Relaxed surfaces of BaBi2S4 (Pnma)

Miller indices refer to the conventional cell with roughly a = 12.6 Å, b = 4.1 Å, c = 14.8 Å. A slab's termination, or an adsorbate's site, needn't be the most stable one. Unless it was free, the lattice is the bulk crystal's, which may come from another functional.

A (100) slab (4 Ba, 8 Bi and 16 S atoms), relaxed in r2SCAN:
28
Lattice="4.1267 0 0 0 14.8556 0 0 0 28.0913" pbc="T T F"
S 1.032 9.93 8.411
Ba 3.095 12.26 8.377
S 1.032 14.365 9.252
S 3.095 6.299 9.725
Bi 3.095 1.511 10.048
Bi 3.095 8.962 10.096
S 1.032 3.127 10.733
S 3.095 11.671 11.388
Bi 1.032 5.879 11.507
Bi 1.032 13.336 12.049
S 1.032 8.566 12.079
S 3.095 0.55 12.431
S 3.095 4.992 13.49
Ba 1.032 2.542 13.938
Ba 3.095 9.97 14.153
S 1.032 12.42 14.601
S 1.032 7.978 15.66
S 3.095 1.138 16.013
Bi 3.095 5.908 16.043
Bi 3.095 13.306 16.585
S 1.032 4.243 16.703
S 3.095 10.555 17.359
Bi 1.032 1.535 17.996
Bi 1.032 8.939 18.044
S 1.032 13.726 18.366
S 3.095 6.937 18.84
S 3.095 2.503 19.681
Ba 1.032 4.832 19.714

A (001) slab (4 Ba, 8 Bi and 16 S atoms), relaxed in r2SCAN:
28
Lattice="4.1267 0 0 0 12.5513 0 0 0 29.639" pbc="T T F"
S 3.095 0.002 8.068
S 1.032 3.639 8.998
Ba 3.095 9.672 9.184
Bi 3.095 5.274 9.454
Bi 1.032 0.855 9.592
S 1.032 7.456 9.675
S 1.032 10.989 11.003
S 3.095 1.573 11.729
S 3.095 5.244 12.065
Bi 1.032 7.243 12.56
Bi 3.095 11.743 12.846
Ba 1.032 3.055 13.522
S 3.095 8.836 13.59
S 1.032 12.279 14.615
S 1.032 6.003 15.024
S 3.095 2.561 16.049
Ba 1.032 9.331 16.117
Bi 3.095 5.467 16.793
Bi 1.032 0.968 17.079
S 3.095 11.52 17.574
S 3.095 7.849 17.91
S 1.032 4.714 18.636
S 1.032 1.181 19.964
Bi 1.032 7.131 20.047
Bi 3.095 11.549 20.185
Ba 3.095 3.396 20.455
S 1.032 9.915 20.641
S 3.095 6.278 21.571

A (011) slab (12 Ba, 24 Bi and 48 S atoms), relaxed in r2SCAN:
84
Lattice="12.5513 0 0 0 15.4181 0 0 0 27.0791" pbc="T T F"
S 3.707 5.778 8.02
S 2.568 13.487 8.02
Bi 1.071 6.652 8.394
S 7.433 6.926 8.439
Bi 5.204 14.361 8.394
S 11.394 14.635 8.439
S 11.062 7.678 8.482
S 7.765 15.387 8.482
S 6.509 3.502 9.095
S 12.318 11.211 9.095
Bi 11.637 1.643 9.191
Ba 3.275 2.953 9.158
Bi 7.19 9.352 9.191
Ba 3.001 10.663 9.158
S 0.378 4.499 9.562
S 5.897 12.208 9.562
Ba 9.608 5.279 9.847
Ba 9.219 12.988 9.847
Bi 5.482 5.888 9.908
Bi 0.794 13.597 9.908
S 4.62 0.299 10.517
S 1.656 8.008 10.517
Bi 7.204 1.405 10.564
Bi 11.623 9.114 10.564
S 1.077 1.089 10.672
S 5.198 8.798 10.672
S 9.942 2.221 11.071
S 8.885 9.93 11.071
S 3.701 4.406 11.948
S 2.574 12.115 11.948
Bi 0.952 5.389 12.308
Bi 5.323 13.098 12.308
S 7.436 5.711 12.401
S 11.006 6.453 12.442
S 11.391 13.42 12.401
S 7.821 14.163 12.442
Bi 11.769 0.718 13.147
Bi 7.058 8.427 13.147
Ba 3.269 1.544 13.186
Ba 3.007 9.253 13.186
S 6.541 2.253 13.405
S 12.286 9.962 13.405
S 0.266 3.247 13.674
S 6.01 10.956 13.674
Ba 9.545 3.956 13.893
Bi 5.493 4.782 13.932
Ba 9.282 11.665 13.893
Bi 0.782 12.491 13.932
S 1.545 6.756 14.637
S 4.731 14.465 14.637
S 5.115 7.498 14.678
S 1.16 15.207 14.678
Bi 7.228 0.111 14.771
Bi 11.599 7.82 14.771
S 9.977 1.094 15.131
S 8.85 8.803 15.131
S 3.667 3.279 16.008
S 2.609 10.988 16.008
S 7.353 4.411 16.407
S 11.474 12.12 16.407
Bi 0.928 4.095 16.515
Bi 5.347 11.804 16.515
S 10.896 5.201 16.562
S 7.931 12.91 16.562
Ba 3.333 0.221 17.233
Bi 7.069 7.321 17.171
Ba 2.943 7.93 17.233
Bi 11.758 15.03 17.171
S 6.654 1.001 17.518
S 12.173 8.71 17.518
Ba 9.55 2.547 17.921
Bi 5.361 3.857 17.888
Ba 9.277 10.256 17.921
Bi 0.914 11.566 17.888
S 0.233 1.998 17.984
S 6.043 9.707 17.984
S 1.49 5.531 18.597
S 5.118 6.283 18.64
S 4.786 13.24 18.597
S 1.157 13.992 18.64
Bi 11.48 6.557 18.685
Bi 7.347 14.267 18.685
S 8.844 7.431 19.059
S 9.983 15.14 19.059

A (111) slab (12 Ba, 24 Bi and 48 S atoms), relaxed in r2SCAN with the first 36 atoms held:
84
Lattice="13.2123 0 0 1.289 15.3641 0 0 0 27.2192" pbc="T T F"
S 2.031 1.776 11.399
S 3.091 8.782 11.362
Bi 8.973 9.943 11.422
S 7.906 3.822 11.691
S 7.884 12.543 11.738
Bi 6.818 6.422 12.007
S 13.76 14.588 12.029
S 12.699 7.582 12.066
S 5.448 0.848 12.317
Bi 1.905 6.419 12.582
S 6.509 9.137 12.618
Bi 12.779 1.887 12.837
S 4.028 12.994 12.792
Ba 11.075 12.992 12.942
Ba 10.677 5.289 13.02
S 4.512 5.217 13.151
Bi 7.867 1.605 13.339
S 13.846 11.06 13.374
S 0.655 4.305 13.845
Bi 6.634 13.759 13.88
S 9.99 10.147 14.068
Ba 3.824 10.075 14.199
Ba 3.427 2.372 14.278
S 10.473 2.371 14.427
Bi 1.722 13.477 14.382
S 7.992 6.228 14.601
Bi 12.596 8.945 14.637
S 9.053 14.516 14.903
S 0.742 0.776 15.19
S 1.802 7.782 15.153
Bi 7.684 8.942 15.213
S 6.617 2.821 15.481
S 6.595 11.542 15.529
Bi 5.529 5.421 15.797
S 12.471 13.588 15.82
S 11.41 6.582 15.857
S 9.408 4.865 8.013
S 0.291 0.276 8.371
S 13.795 8.639 8.352
Bi 7.974 7.255 8.497
S 6.573 1.887 8.589
Bi 2.855 7.712 9.015
S 7.721 9.884 9.037
S 5.301 14.089 9.126
Bi 0.743 2.55 9.296
Ba 12.044 6.264 9.25
Ba 12.466 13.902 9.286
S 5.777 6.344 9.443
S 1.953 12.053 9.426
Bi 8.884 2.766 9.451
S 2.019 5.446 9.905
Bi 7.677 14.981 10.132
Ba 5.26 11.199 10.306
S 11.297 11.26 10.324
Ba 4.739 3.511 10.421
Bi 3.03 14.293 10.437
S 11.816 3.312 10.563
Bi 13.708 10.175 10.725
S 9.336 7.173 10.752
S 9.015 0.118 11.102
S 5.487 15.246 16.117
Bi 0.793 5.189 16.494
S 5.166 8.191 16.467
S 2.685 12.052 16.656
Bi 11.471 1.071 16.782
Ba 9.763 11.854 16.798
S 3.205 4.104 16.895
Ba 9.242 4.165 16.913
Bi 6.824 0.383 17.087
S 12.482 9.919 17.314
S 12.549 3.311 17.793
S 8.724 9.02 17.776
Bi 5.617 12.598 17.768
Ba 2.035 1.463 17.933
Bi 13.759 12.814 17.923
Ba 2.457 9.1 17.969
S 9.2 1.275 18.093
S 6.781 5.481 18.182
Bi 11.646 7.652 18.204
S 7.928 13.477 18.63
Bi 6.527 8.11 18.722
S 14.211 15.088 18.848
S 0.707 6.725 18.867
S 5.094 10.499 19.206
